Relaxed surfaces of TiGe2 (Fddd)

Miller indices refer to the conventional cell with roughly a = 5.0 Å, b = 8.6 Å, c = 8.8 Å. A slab's termination, or an adsorbate's site, needn't be the most stable one. Unless it was free, the lattice is the bulk crystal's, which may come from another functional.

A (131) slab with H added as an adsorbate (32 Ge, 1 H and 16 Ti atoms), relaxed in RPBE with the first 24 atoms held:
49
Lattice="3.8338 7.9595 0 -6.4161 7.9595 0 0 0 22.6475" pbc="T T F"
Ge -5.121 10.132 5.997
Ge 0.004 10.132 5.997
Ge -1.362 7.556 6.126
Ge -2.653 15.516 6.126
Ti -2.52 4.872 6.351
Ge 0.033 5.37 6.402
Ti -3.811 12.831 6.351
Ge -1.258 13.33 6.402
Ge -1.293 2.561 6.724
Ge -2.585 10.52 6.724
Ti -3.88 7.892 6.84
Ti 1.245 7.892 6.84
Ti 0.013 1.118 8.538
Ge 1.241 3.783 8.451
Ti -1.278 9.077 8.538
Ge -0.05 11.743 8.451
Ge -2.487 6.467 8.559
Ge 2.638 6.467 8.559
Ti -1.289 4.173 9.107
Ge -3.849 9.528 9.12
Ge 1.275 9.528 9.12
Ti -2.581 12.133 9.107
Ge -5.078 6.832 9.164
Ge 0.047 6.832 9.164
Ge -0.041 2.763 10.989
Ti 1.301 5.409 11.045
Ti -3.811 5.454 11.013
Ge 2.55 8.043 11.028
Ge -1.33 10.721 10.993
Ge -2.553 8.076 11.054
Ti -5.146 8.455 11.552
Ti 0.014 8.484 11.643
Ge -3.923 11.069 11.578
Ge 1.203 11.12 11.591
Ge -2.547 13.775 11.611
Ge -1.225 5.849 11.694
Ti -1.283 1.695 13.293
Ge 1.34 7.002 13.448
Ge -3.826 7.096 13.434
Ti -2.581 9.818 13.463
Ge -1.221 12.328 13.458
Ge -0.01 4.216 13.654
Ti -2.561 4.788 13.806
Ti -3.824 12.558 13.842
Ge -5.165 9.883 14.022
Ge -1.283 7.484 14.141
Ge 0.075 10.062 14.061
Ge -2.559 15.376 14.186
H -2.929 11.169 14.774

A (131) slab with H added as an adsorbate (32 Ge, 1 H and 16 Ti atoms), relaxed in RPBE with the first 24 atoms held:
49
Lattice="3.8338 7.9595 0 -6.4161 7.9595 0 0 0 22.6475" pbc="T T F"
Ge -5.121 10.132 5.997
Ge 0.004 10.132 5.997
Ge -1.362 7.556 6.126
Ge -2.653 15.516 6.126
Ti -2.52 4.872 6.351
Ge 0.033 5.37 6.402
Ti -3.811 12.831 6.351
Ge -1.258 13.33 6.402
Ge -1.293 2.561 6.724
Ge -2.585 10.52 6.724
Ti -3.88 7.892 6.84
Ti 1.245 7.892 6.84
Ti 0.013 1.118 8.538
Ge 1.241 3.783 8.451
Ti -1.278 9.077 8.538
Ge -0.05 11.743 8.451
Ge -2.487 6.467 8.559
Ge 2.638 6.467 8.559
Ti -1.289 4.173 9.107
Ge -3.849 9.528 9.12
Ge 1.275 9.528 9.12
Ti -2.581 12.133 9.107
Ge -5.078 6.832 9.164
Ge 0.047 6.832 9.164
Ge -0.039 2.764 10.981
Ti -3.846 5.414 11.021
Ge -2.572 8.035 11.018
Ge 2.547 8.029 11.024
Ge -1.338 10.711 10.985
Ti 1.285 5.428 11.071
Ge -1.266 5.752 11.568
Ti -5.147 8.483 11.578
Ge -3.92 11.077 11.6
Ge 1.196 11.084 11.578
Ti -0.028 8.469 11.693
Ge -2.542 13.766 11.679
Ti -1.213 1.709 13.299
Ge -3.906 7.014 13.36
Ti -2.472 9.639 13.363
Ge 1.356 7.059 13.463
Ge -0.011 4.211 13.679
Ti -2.582 4.763 13.774
Ge -1.324 12.245 13.761
Ti -3.889 12.689 13.797
Ge -1.337 7.235 14.003
Ge -5.011 9.99 14.012
Ge 0.144 10.134 13.969
Ge -2.559 15.418 14.21
H -1.856 8.61 14.927

A (131) slab with H added as an adsorbate (32 Ge, 1 H and 16 Ti atoms), relaxed in RPBE with the first 24 atoms held:
49
Lattice="3.8338 7.9595 0 -6.4161 7.9595 0 0 0 22.6475" pbc="T T F"
Ge -5.121 10.132 5.997
Ge 0.004 10.132 5.997
Ge -1.362 7.556 6.126
Ge -2.653 15.516 6.126
Ti -2.52 4.872 6.351
Ge 0.033 5.37 6.402
Ti -3.811 12.831 6.351
Ge -1.258 13.33 6.402
Ge -1.293 2.561 6.724
Ge -2.585 10.52 6.724
Ti -3.88 7.892 6.84
Ti 1.245 7.892 6.84
Ti 0.013 1.118 8.538
Ge 1.241 3.783 8.451
Ti -1.278 9.077 8.538
Ge -0.05 11.743 8.451
Ge -2.487 6.467 8.559
Ge 2.638 6.467 8.559
Ti -1.289 4.173 9.107
Ge -3.849 9.528 9.12
Ge 1.275 9.528 9.12
Ti -2.581 12.133 9.107
Ge -5.078 6.832 9.164
Ge 0.047 6.832 9.164
Ge -0.044 2.761 10.977
Ti 1.297 5.419 11.012
Ge -2.571 8.037 11.005
Ge 2.55 8.038 11.02
Ge -1.33 10.725 10.978
Ti -3.826 5.458 11.092
Ge -1.235 5.762 11.611
Ti -5.132 8.489 11.618
Ge -3.927 11.106 11.572
Ge 1.189 11.078 11.571
Ti -0.031 8.474 11.712
Ge -2.541 13.794 11.697
Ti -1.242 1.71 13.314
Ti -2.569 9.701 13.277
Ge 1.322 6.994 13.393
Ge -3.854 7.075 13.501
Ge -0.051 4.287 13.715
Ge -1.343 12.237 13.745
Ti -2.617 4.738 13.753
Ti -3.901 12.677 13.798
Ge -5.074 10.031 14.01
Ge 0.103 10.117 13.995
Ge -1.343 7.368 14.084
Ge -2.59 15.408 14.176
H -1.034 7.558 15.616

A (131) slab with Cl added as an adsorbate (1 Cl, 32 Ge and 16 Ti atoms), relaxed in RPBE with the first 24 atoms held:
49
Lattice="3.8338 7.9595 0 -6.4161 7.9595 0 0 0 22.6475" pbc="T T F"
Ge -5.121 10.132 5.997
Ge 0.004 10.132 5.997
Ge -1.362 7.556 6.126
Ge -2.653 15.516 6.126
Ti -2.52 4.872 6.351
Ge 0.033 5.37 6.402
Ti -3.811 12.831 6.351
Ge -1.258 13.33 6.402
Ge -1.293 2.561 6.724
Ge -2.585 10.52 6.724
Ti -3.88 7.892 6.84
Ti 1.245 7.892 6.84
Ti 0.013 1.118 8.538
Ge 1.241 3.783 8.451
Ti -1.278 9.077 8.538
Ge -0.05 11.743 8.451
Ge -2.487 6.467 8.559
Ge 2.638 6.467 8.559
Ti -1.289 4.173 9.107
Ge -3.849 9.528 9.12
Ge 1.275 9.528 9.12
Ti -2.581 12.133 9.107
Ge -5.078 6.832 9.164
Ge 0.047 6.832 9.164
Ge -0.033 2.785 11.008
Ti -3.831 5.434 11.035
Ti 1.285 5.415 11.01
Ge -2.548 8.045 11.016
Ge 2.567 8.038 11.038
Ge -1.337 10.733 10.997
Ti -5.116 8.47 11.548
Ti 0 8.474 11.607
Ge 1.192 11.091 11.575
Ge -1.235 5.821 11.669
Ge -3.919 11.114 11.658
Ge -2.555 13.754 11.68
Ti -1.246 1.732 13.308
Ti -2.514 9.646 13.318
Ge -3.823 7.043 13.409
Ge 1.318 7.041 13.418
Ge -0.003 4.206 13.587
Ge -1.31 12.21 13.614
Ti -2.592 4.731 13.786
Ge -5.035 9.909 14.045
Ge 0.073 9.993 14.035
Ge -1.281 7.401 14.129
Ti -3.885 12.713 14.112
Ge -2.499 15.459 14.086
Cl -3.886 12.752 16.361

A (131) slab (16 Ge and 8 Ti atoms), relaxed in r2SCAN:
24
Lattice="5.0488 0 0 -1.2882 7.8349 0 0 0 22.5131" pbc="T T F"
Ge 1.264 2.125 7.26
Ge 3.704 7.442 7.373
Ti 2.56 4.801 7.567
Ge 0.025 5.306 7.655
Ge 3.767 2.516 7.946
Ti 1.223 7.774 8.072
Ge 1.226 3.717 9.642
Ti 0.014 1.111 9.744
Ge 2.592 6.375 9.773
Ge 2.531 1.556 10.33
Ti 3.782 4.115 10.294
Ge 0.039 6.729 10.355
Ge 3.806 0.089 12.183
Ge -0.039 2.75 12.158
Ti 1.267 5.364 12.219
Ge 2.457 3.105 12.74
Ti 1.274 0.533 12.769
Ge 3.823 5.762 12.871
Ti 3.826 1.705 14.441
Ge 1.282 6.963 14.567
Ge -0.025 4.173 14.858
Ti 2.489 4.679 14.946
Ge 1.345 2.038 15.14
Ge 3.785 7.354 15.253

A (131) slab with F added as an adsorbate (1 F, 32 Ge and 16 Ti atoms), relaxed in r2SCAN with the first 24 atoms held:
49
Lattice="3.7606 7.8349 0 -6.337 7.8349 0 0 0 22.5131" pbc="T T F"
Ge -5.073 9.96 6.01
Ge -0.024 9.96 6.01
Ge -1.345 7.442 6.123
Ge -2.633 15.277 6.123
Ti -2.489 4.801 6.317
Ti -3.777 12.636 6.317
Ge 0.025 5.306 6.405
Ge -1.264 13.141 6.405
Ge -1.282 2.516 6.696
Ge -2.57 10.351 6.696
Ti -3.826 7.774 6.822
Ti 1.223 7.774 6.822
Ge 1.226 3.717 8.392
Ge -0.062 11.552 8.392
Ti 0.014 1.111 8.494
Ge -2.457 6.375 8.523
Ge 2.592 6.375 8.523
Ti -1.274 8.946 8.494
Ti -1.267 4.115 9.044
Ti -2.555 11.95 9.044
Ge -5.009 6.729 9.105
Ge 0.039 6.729 9.105
Ge -3.806 9.39 9.08
Ge 1.243 9.39 9.08
Ge -0.026 2.769 10.94
Ti 1.261 5.353 10.934
Ge -2.516 7.932 10.922
Ge 2.526 7.926 10.941
Ge -1.323 10.593 10.925
Ti -3.783 5.368 10.966
Ti -5.045 8.355 11.472
Ti -0.004 8.354 11.52
Ge 1.163 10.936 11.474
Ge -3.866 10.954 11.532
Ge -1.224 5.761 11.593
Ge -2.537 13.571 11.608
Ti -1.237 1.724 13.189
Ti -2.502 9.519 13.197
Ge -3.755 6.961 13.308
Ge 1.306 6.962 13.321
Ge -0.011 4.148 13.461
Ge -1.313 12.021 13.502
Ti -2.559 4.677 13.682
Ge -4.982 9.789 13.915
Ge 0.045 9.854 13.908
Ge -1.247 7.334 13.991
Ti -3.854 12.528 14.005
Ge -2.459 15.264 13.967
F -3.843 12.583 15.779

A (131) slab with F added as an adsorbate (1 F, 32 Ge and 16 Ti atoms), relaxed in r2SCAN with the first 24 atoms held:
49
Lattice="3.7606 7.8349 0 -6.337 7.8349 0 0 0 22.5131" pbc="T T F"
Ge -5.073 9.96 6.01
Ge -0.024 9.96 6.01
Ge -1.345 7.442 6.123
Ge -2.633 15.277 6.123
Ti -2.489 4.801 6.317
Ti -3.777 12.636 6.317
Ge 0.025 5.306 6.405
Ge -1.264 13.141 6.405
Ge -1.282 2.516 6.696
Ge -2.57 10.351 6.696
Ti -3.826 7.774 6.822
Ti 1.223 7.774 6.822
Ge 1.226 3.717 8.392
Ge -0.062 11.552 8.392
Ti 0.014 1.111 8.494
Ge -2.457 6.375 8.523
Ge 2.592 6.375 8.523
Ti -1.274 8.946 8.494
Ti -1.267 4.115 9.044
Ti -2.555 11.95 9.044
Ge -5.009 6.729 9.105
Ge 0.039 6.729 9.105
Ge -3.806 9.39 9.08
Ge 1.243 9.39 9.08
Ge -0.043 2.726 10.903
Ti 1.293 5.383 10.927
Ge -2.546 7.948 10.924
Ge -1.301 10.598 10.942
Ti -3.772 5.357 10.958
Ge 2.526 7.961 10.983
Ti -0.021 8.334 11.438
Ge -1.244 5.786 11.527
Ti -5.047 8.371 11.534
Ge -3.876 10.953 11.49
Ge 1.182 10.93 11.568
Ge -2.494 13.606 11.622
Ge 0.126 4.291 13.177
Ti -2.549 9.511 13.173
Ge -3.806 6.957 13.339
Ge 1.276 7.005 13.344
Ti -1.247 1.841 13.423
Ge -1.225 11.952 13.43
Ti -3.785 12.565 13.715
Ti -2.428 4.657 13.805
Ge -4.973 9.917 13.936
Ge -1.354 7.205 14.037
Ge -0.066 9.393 14.003
Ge -2.577 15.215 14.008
F -1.825 3.341 15.039
